Relaxed structures: NaPbIrH6

In NaPbIrH6, one Ir atom in 4 was replaced by Mn, Ni or Pt. All runs used one cell of 36 atoms, in which the atoms and the lattice relaxed.

NaPbIrH6 (F-43m), relaxed in AM05 (VASP):
{"group": "F-43m", "cell": {"a": 7.395}, "sites": [["H", "24g", 0.023, 0.25, 0.25], ["Ir", "4c", 0.25, 0.25, 0.25], ["Na", "4a", 0, 0, 0], ["Pb", "4b", 0, 0, 0.5]]}

Mn substituting for Ir in NaPbIrH6 (F-43m), 1 in 4, spin-polarized, relaxed in r2SCAN (our DFT code):
{"group": "P-43m", "cell": {"a": 7.394}, "sites": [["H", "6f", 0, 0, 0.2739], ["H", "6g", 0.2775, 0.5, 0.5], ["H", "12h", 0, 0.2261, 0.5], ["Ir", "3d", 0, 0, 0.5], ["Mn", "1b", 0.5, 0.5, 0.5], ["Na", "4e", 0.2468, 0.2468, 0.2468], ["Pb", "4e", 0.2541, 0.2541, 0.7459]]}

Mn substituting for Ir in NaPbIrH6 (F-43m), 1 in 4, spin-polarized, relaxed in PBEsol (our DFT code):
{"group": "P-43m", "cell": {"a": 7.315}, "sites": [["H", "6f", 0, 0, 0.2707], ["H", "6g", 0.2748, 0.5, 0.5], ["H", "12h", 0, 0.2294, 0.5], ["Ir", "3d", 0, 0, 0.5], ["Mn", "1b", 0.5, 0.5, 0.5], ["Na", "4e", 0.247, 0.247, 0.247], ["Pb", "4e", 0.2562, 0.2562, 0.7438]]}

Mn substituting for Ir in NaPbIrH6 (F-43m), 1 in 4, spin-polarized, relaxed in AM05 (VASP):
{"group": "P-43m", "cell": {"a": 7.339}, "sites": [["H", "6f", 0, 0, 0.2714], ["H", "6g", 0.2754, 0.5, 0.5], ["H", "12h", 0, 0.2286, 0.5], ["Ir", "3d", 0, 0, 0.5], ["Mn", "1b", 0.5, 0.5, 0.5], ["Na", "4e", 0.2472, 0.2472, 0.2472], ["Pb", "4e", 0.2559, 0.2559, 0.7441]]}

Mn substituting for Ir in NaPbIrH6 (F-43m), 1 in 4, spin-polarized, relaxed in r2SCAN+rVV10 (our DFT code):
{"group": "P-43m", "cell": {"a": 7.344}, "sites": [["H", "6f", 0, 0, 0.2722], ["H", "6g", 0.2758, 0.5, 0.5], ["H", "12h", 0, 0.2278, 0.5], ["Ir", "3d", 0, 0, 0.5], ["Mn", "1b", 0.5, 0.5, 0.5], ["Na", "4e", 0.2472, 0.2472, 0.2472], ["Pb", "4e", 0.2543, 0.2543, 0.7457]]}

Ni substituting for Ir in NaPbIrH6 (F-43m), 1 in 4, spin-polarized, relaxed in r2SCAN (our DFT code):
{"group": "P-43m", "cell": {"a": 7.395}, "sites": [["H", "6f", 0, 0, 0.2737], ["H", "6g", 0.2895, 0.5, 0.5], ["H", "12h", 0, 0.2261, 0.5], ["Ir", "3d", 0, 0, 0.5], ["Na", "4e", 0.2484, 0.2484, 0.2484], ["Ni", "1b", 0.5, 0.5, 0.5], ["Pb", "4e", 0.2537, 0.2537, 0.7463]]}

Ni substituting for Ir in NaPbIrH6 (F-43m), 1 in 4, spin-polarized, relaxed in PBEsol (our DFT code):
{"group": "P-43m", "cell": {"a": 7.337}, "sites": [["H", "6f", 0, 0, 0.271], ["H", "6g", 0.288, 0.5, 0.5], ["H", "12h", 0, 0.2289, 0.5], ["Ir", "3d", 0, 0, 0.5], ["Na", "4e", 0.2482, 0.2482, 0.2482], ["Ni", "1b", 0.5, 0.5, 0.5], ["Pb", "4e", 0.2539, 0.2539, 0.7461]]}

Ni substituting for Ir in NaPbIrH6 (F-43m), 1 in 4, spin-polarized, relaxed in AM05 (VASP):
{"group": "P-43m", "cell": {"a": 7.358}, "sites": [["H", "6f", 0, 0, 0.2717], ["H", "6g", 0.2887, 0.5, 0.5], ["H", "12h", 0, 0.2283, 0.5], ["Ir", "3d", 0, 0, 0.5], ["Na", "4e", 0.2482, 0.2482, 0.2482], ["Ni", "1b", 0.5, 0.5, 0.5], ["Pb", "4e", 0.2538, 0.2538, 0.7462]]}

Ni substituting for Ir in NaPbIrH6 (F-43m), 1 in 4, spin-polarized, relaxed in r2SCAN+rVV10 (our DFT code):
{"group": "P-43m", "cell": {"a": 7.347}, "sites": [["H", "6f", 0, 0, 0.272], ["H", "6g", 0.2878, 0.5, 0.5], ["H", "12h", 0, 0.2278, 0.5], ["Ir", "3d", 0, 0, 0.5], ["Na", "4e", 0.249, 0.249, 0.249], ["Ni", "1b", 0.5, 0.5, 0.5], ["Pb", "4e", 0.2536, 0.2536, 0.7464]]}

Pt substituting for Ir in NaPbIrH6 (F-43m), 1 in 4, relaxed in r2SCAN (our DFT code) (doubtful):
{"group": "P-43m", "cell": {"a": 7.486}, "sites": [["H", "6f", 0, 0, 0.2752], ["H", "6g", 0.2798, 0.5, 0.5], ["H", "12h", 0, 0.2241, 0.5], ["Ir", "3d", 0, 0, 0.5], ["Na", "4e", 0.2531, 0.2531, 0.2531], ["Pb", "4e", 0.2372, 0.2372, 0.7628], ["Pt", "1b", 0.5, 0.5, 0.5]]}

Pt substituting for Ir in NaPbIrH6 (F-43m), 1 in 4, relaxed in PBEsol (our DFT code):
{"group": "P-43m", "cell": {"a": 7.416}, "sites": [["H", "6f", 0, 0, 0.2723], ["H", "6g", 0.2764, 0.5, 0.5], ["H", "12h", 0, 0.2271, 0.5], ["Ir", "3d", 0, 0, 0.5], ["Na", "4e", 0.2513, 0.2513, 0.2513], ["Pb", "4e", 0.2394, 0.2394, 0.7606], ["Pt", "1b", 0.5, 0.5, 0.5]]}

Pt substituting for Ir in NaPbIrH6 (F-43m), 1 in 4, relaxed in AM05 (VASP):
{"group": "P-43m", "cell": {"a": 7.46}, "sites": [["H", "6f", 0, 0, 0.2731], ["H", "6g", 0.2792, 0.5, 0.5], ["H", "12h", 0, 0.2257, 0.5], ["Ir", "3d", 0, 0, 0.5], ["Na", "4e", 0.2536, 0.2536, 0.2536], ["Pb", "4e", 0.234, 0.234, 0.766], ["Pt", "1b", 0.5, 0.5, 0.5]]}

Pt substituting for Ir in NaPbIrH6 (F-43m), 1 in 4, relaxed in r2SCAN+rVV10 (our DFT code):
{"group": "P-43m", "cell": {"a": 7.428}, "sites": [["H", "6f", 0, 0, 0.2733], ["H", "6g", 0.2776, 0.5, 0.5], ["H", "12h", 0, 0.2261, 0.5], ["Ir", "3d", 0, 0, 0.5], ["Na", "4e", 0.252, 0.252, 0.252], ["Pb", "4e", 0.2389, 0.2389, 0.7611], ["Pt", "1b", 0.5, 0.5, 0.5]]}
